Relaxed surfaces of FeCu2S3 (Cc)

Miller indices refer to the conventional cell with roughly a = 6.4 Å, b = 11.1 Å, c = 6.4 Å, beta = 109.6°. A slab's termination, or an adsorbate's site, needn't be the most stable one. Unless it was free, the lattice is the bulk crystal's, which may come from another functional.

A (001) slab with CO2H added as an adsorbate (1 C, 16 Cu, 8 Fe, 1 H, 2 O and 24 S atoms, net moment 0.7 μB), relaxed in r2SCAN with the first 24 atoms held:
52
Lattice="6.3456 0 0 0 11.1893 0 0 0 23.9271" pbc="T T F"
S 1.1 2.813 6.446
S 4.374 4.601 6.415
S 4.273 8.408 6.446
S 1.201 10.196 6.415
S 4.289 0.82 6.569
Cu 0.131 0.882 6.59
Cu 3.267 2.751 6.626
S 1.116 6.415 6.569
Cu 3.304 6.476 6.59
Cu 0.094 8.346 6.626
Fe 0.057 4.573 7.287
Fe 3.23 10.168 7.287
Fe 4.311 0.946 8.84
Cu 1.143 2.765 8.828
Cu 4.354 4.648 8.834
Fe 1.139 6.54 8.84
Cu 4.316 8.359 8.828
Cu 1.181 10.242 8.834
S 2.196 0.927 9.585
S 5.358 2.775 9.583
S 2.182 4.673 9.59
S 5.368 6.522 9.585
S 2.186 8.369 9.583
S 5.355 10.268 9.59
Cu 2.199 0.933 11.848
Cu 5.341 2.825 11.846
Cu 2.182 8.443 11.842
Fe 2.153 4.619 11.866
Cu 5.388 6.514 11.856
Fe 5.324 10.233 11.869
S 0.029 0.91 12.59
S 3.217 2.803 12.603
S 0.066 4.648 12.633
S 3.203 6.505 12.567
S 0.048 8.406 12.578
S 3.227 10.257 12.622
Fe 3.343 6.529 14.817
Fe 0.017 0.947 14.88
Cu 3.186 2.784 14.893
Cu 6.311 4.625 14.92
Cu 6.334 8.495 14.854
Cu 3.19 10.295 14.919
S 1.041 2.762 15.52
S 1.116 6.563 15.527
S 4.28 0.961 15.558
S 4.199 4.674 15.61
S 4.218 8.393 15.575
S 1.054 10.329 15.576
H 2.713 7.622 17.314
C 1.025 6.71 17.397
O 0.079 6.276 17.963
O 2.038 7.333 17.959

A (001) slab (16 Cu, 8 Fe and 24 S atoms), relaxed in r2SCAN with the first 24 atoms held:
48
Lattice="6.3456 0 0 0 11.1893 0 0 0 23.9271" pbc="T T F"
S 1.1 2.813 6.446
S 4.374 4.601 6.415
S 4.273 8.408 6.446
S 1.201 10.196 6.415
S 4.289 0.82 6.569
Cu 0.131 0.882 6.59
Cu 3.267 2.751 6.626
S 1.116 6.415 6.569
Cu 3.304 6.476 6.59
Cu 0.094 8.346 6.626
Fe 0.057 4.573 7.287
Fe 3.23 10.168 7.287
Fe 4.311 0.946 8.84
Cu 1.143 2.765 8.828
Cu 4.354 4.648 8.834
Fe 1.139 6.54 8.84
Cu 4.316 8.359 8.828
Cu 1.181 10.242 8.834
S 2.196 0.927 9.585
S 5.358 2.775 9.583
S 2.182 4.673 9.59
S 5.368 6.522 9.585
S 2.186 8.369 9.583
S 5.355 10.268 9.59
Cu 2.204 0.931 11.85
Cu 5.338 2.829 11.845
Cu 5.377 6.526 11.85
Cu 2.165 8.423 11.846
Fe 2.151 4.636 11.867
Fe 5.324 10.231 11.867
S 0.027 0.91 12.584
S 3.212 2.811 12.596
S 0.056 4.655 12.615
S 3.2 6.504 12.584
S 0.039 8.406 12.596
S 3.228 10.25 12.614
Fe 0.027 0.95 14.876
Cu 3.216 2.803 14.892
Cu 0.04 4.699 14.913
Fe 3.199 6.545 14.876
Cu 0.044 8.397 14.892
Cu 3.213 10.295 14.913
S 1.055 2.778 15.488
S 4.229 4.724 15.539
S 4.228 8.373 15.487
S 1.057 10.318 15.539
S 4.288 0.966 15.572
S 1.114 6.56 15.572

A (001) slab with CO2H added as an adsorbate (1 C, 16 Cu, 8 Fe, 1 H, 2 O and 24 S atoms, net moment 0.5 μB), relaxed in r2SCAN with the first 24 atoms held:
52
Lattice="6.3456 0 0 0 11.1893 0 0 0 23.9271" pbc="T T F"
S 4.276 0.976 5.863
S 1.055 2.797 5.943
S 4.227 4.739 5.894
S 1.103 6.57 5.863
S 4.228 8.391 5.943
S 1.054 10.334 5.894
Fe 0.02 0.967 6.542
Cu 3.213 2.819 6.543
Cu 0.032 4.71 6.535
Fe 3.193 6.562 6.542
Cu 0.041 8.413 6.543
Cu 3.205 10.305 6.535
S 0.026 0.921 8.828
S 3.203 2.82 8.836
S 0.04 4.668 8.834
S 3.199 6.516 8.828
S 0.03 8.415 8.836
S 3.213 10.262 8.834
Cu 2.199 0.947 9.585
Cu 5.333 2.83 9.59
Fe 2.156 4.649 9.579
Cu 5.372 6.542 9.585
Cu 2.16 8.425 9.59
Fe 5.329 10.244 9.579
S 5.416 2.806 11.814
S 2.143 4.663 11.829
S 5.364 6.557 11.821
S 2.203 0.909 11.859
S 2.173 8.386 11.865
S 5.328 10.26 11.865
Fe 4.339 1.011 12.533
Cu 4.328 4.666 12.484
Fe 1.121 6.535 12.621
Cu 1.158 2.757 12.703
Cu 4.307 8.332 12.722
Cu 1.108 10.242 12.713
Fe 3.267 10.241 14.18
S 4.365 4.641 14.729
S 4.336 0.929 14.799
Cu 0.19 1.005 14.838
S 1.081 6.441 14.932
Cu 3.283 6.513 14.916
Cu 0.115 8.415 14.889
S 1.33 2.872 14.969
S 4.279 8.447 15.046
S 1.229 10.273 15.064
Cu 3.438 2.845 15.691
Fe 0.023 4.555 15.651
O 4.159 2.956 17.55
O 5.972 4.31 17.52
C 5.059 3.623 18.086
H 5.095 3.634 19.185

A (001) slab with CO2H added as an adsorbate (1 C, 16 Cu, 8 Fe, 1 H, 2 O and 24 S atoms), relaxed in r2SCAN with the first 24 atoms held:
52
Lattice="6.3456 0 0 0 11.1893 0 0 0 23.9271" pbc="T T F"
S 4.276 0.976 5.863
S 1.055 2.797 5.943
S 4.227 4.739 5.894
S 1.103 6.57 5.863
S 4.228 8.391 5.943
S 1.054 10.334 5.894
Fe 0.02 0.967 6.542
Cu 3.213 2.819 6.543
Cu 0.032 4.71 6.535
Fe 3.193 6.562 6.542
Cu 0.041 8.413 6.543
Cu 3.205 10.305 6.535
S 0.026 0.921 8.828
S 3.203 2.82 8.836
S 0.04 4.668 8.834
S 3.199 6.516 8.828
S 0.03 8.415 8.836
S 3.213 10.262 8.834
Cu 2.199 0.947 9.585
Cu 5.333 2.83 9.59
Fe 2.156 4.649 9.579
Cu 5.372 6.542 9.585
Cu 2.16 8.425 9.59
Fe 5.329 10.244 9.579
S 2.181 0.922 11.827
S 2.209 8.408 11.819
S 5.379 10.235 11.83
S 5.356 2.807 11.857
S 2.135 4.662 11.857
S 5.347 6.505 11.854
Fe 4.31 0.919 12.526
Fe 1.139 6.602 12.529
Cu 1.15 2.71 12.717
Cu 4.247 4.645 12.701
Cu 4.312 8.364 12.68
Cu 1.185 10.245 12.672
Fe 0.048 4.604 14.119
S 4.318 0.861 14.801
Cu 3.275 2.787 14.84
S 1.098 6.464 14.814
Cu 3.29 6.526 14.849
S 1.283 10.232 14.942
Cu 0.161 0.905 15.006
S 1.101 2.865 15.039
Cu 0.102 8.414 14.966
S 4.268 8.46 14.956
S 4.375 4.651 15.055
Fe 3.354 10.311 15.898
O 4.675 10.238 17.561
O 2.614 10.936 17.729
C 3.737 10.699 18.261
H 3.888 10.897 19.33

A (001) slab with CO2H added as an adsorbate (1 C, 16 Cu, 8 Fe, 1 H, 2 O and 24 S atoms, net moment 0.3 μB), relaxed in r2SCAN with the first 24 atoms held:
52
Lattice="6.3456 0 0 0 11.1893 0 0 0 23.9271" pbc="T T F"
S 4.276 0.976 5.863
S 1.055 2.797 5.943
S 4.227 4.739 5.894
S 1.103 6.57 5.863
S 4.228 8.391 5.943
S 1.054 10.334 5.894
Fe 0.02 0.967 6.542
Cu 3.213 2.819 6.543
Cu 0.032 4.71 6.535
Fe 3.193 6.562 6.542
Cu 0.041 8.413 6.543
Cu 3.205 10.305 6.535
S 0.026 0.921 8.828
S 3.203 2.82 8.836
S 0.04 4.668 8.834
S 3.199 6.516 8.828
S 0.03 8.415 8.836
S 3.213 10.262 8.834
Cu 2.199 0.947 9.585
Cu 5.333 2.83 9.59
Fe 2.156 4.649 9.579
Cu 5.372 6.542 9.585
Cu 2.16 8.425 9.59
Fe 5.329 10.244 9.579
S 2.174 0.936 11.821
S 2.217 8.418 11.824
S 5.37 10.243 11.824
S 5.345 2.795 11.856
S 2.145 4.666 11.86
S 5.36 6.498 11.857
Fe 1.153 6.608 12.531
Fe 4.295 0.913 12.551
Cu 1.137 2.722 12.709
Cu 4.26 4.641 12.704
Cu 4.323 8.364 12.665
Cu 1.178 10.257 12.651
Fe 0.063 4.622 14.126
S 4.242 0.796 14.813
S 1.14 6.471 14.817
Cu 3.291 2.765 14.87
Cu 3.331 6.525 14.906
S 4.33 8.455 14.944
S 1.226 10.313 14.928
Cu 0.071 0.971 14.974
S 1.112 2.876 15.031
Cu 0.163 8.426 14.953
S 4.39 4.634 15.059
Fe 3.243 10.162 15.92
O 2.559 9.174 17.692
O 3.901 10.898 17.723
C 3.243 10.005 18.338
H 3.278 9.968 19.434

A (001) slab (16 Cu, 8 Fe and 24 S atoms), relaxed in r2SCAN with the first 24 atoms held:
48
Lattice="6.3456 0 0 0 11.1893 0 0 0 23.9271" pbc="T T F"
S 4.276 0.976 5.863
S 1.055 2.797 5.943
S 4.227 4.739 5.894
S 1.103 6.57 5.863
S 4.228 8.391 5.943
S 1.054 10.334 5.894
Fe 0.02 0.967 6.542
Cu 3.213 2.819 6.543
Cu 0.032 4.71 6.535
Fe 3.193 6.562 6.542
Cu 0.041 8.413 6.543
Cu 3.205 10.305 6.535
S 0.026 0.921 8.828
S 3.203 2.82 8.836
S 0.04 4.668 8.834
S 3.199 6.516 8.828
S 0.03 8.415 8.836
S 3.213 10.262 8.834
Cu 2.199 0.947 9.585
Cu 5.333 2.83 9.59
Fe 2.156 4.649 9.579
Cu 5.372 6.542 9.585
Cu 2.16 8.425 9.59
Fe 5.329 10.244 9.579
S 2.186 0.901 11.846
S 5.39 2.842 11.847
S 5.363 6.486 11.846
S 2.214 8.441 11.848
S 2.162 4.662 11.853
S 5.326 10.25 11.852
Fe 4.329 1.001 12.518
Fe 1.159 6.597 12.522
Cu 1.178 2.718 12.726
Cu 4.261 4.65 12.727
Cu 4.35 8.297 12.724
Cu 1.079 10.253 12.718
Fe 0.066 4.605 14.14
Fe 3.237 10.198 14.114
Cu 0.153 0.922 14.799
S 4.303 0.865 14.792
Cu 3.272 2.803 14.77
S 1.131 6.468 14.799
Cu 3.327 6.517 14.833
Cu 0.096 8.404 14.763
S 4.276 8.461 15.05
S 1.106 2.862 15.054
S 4.397 4.64 15.082
S 1.228 10.238 15.07
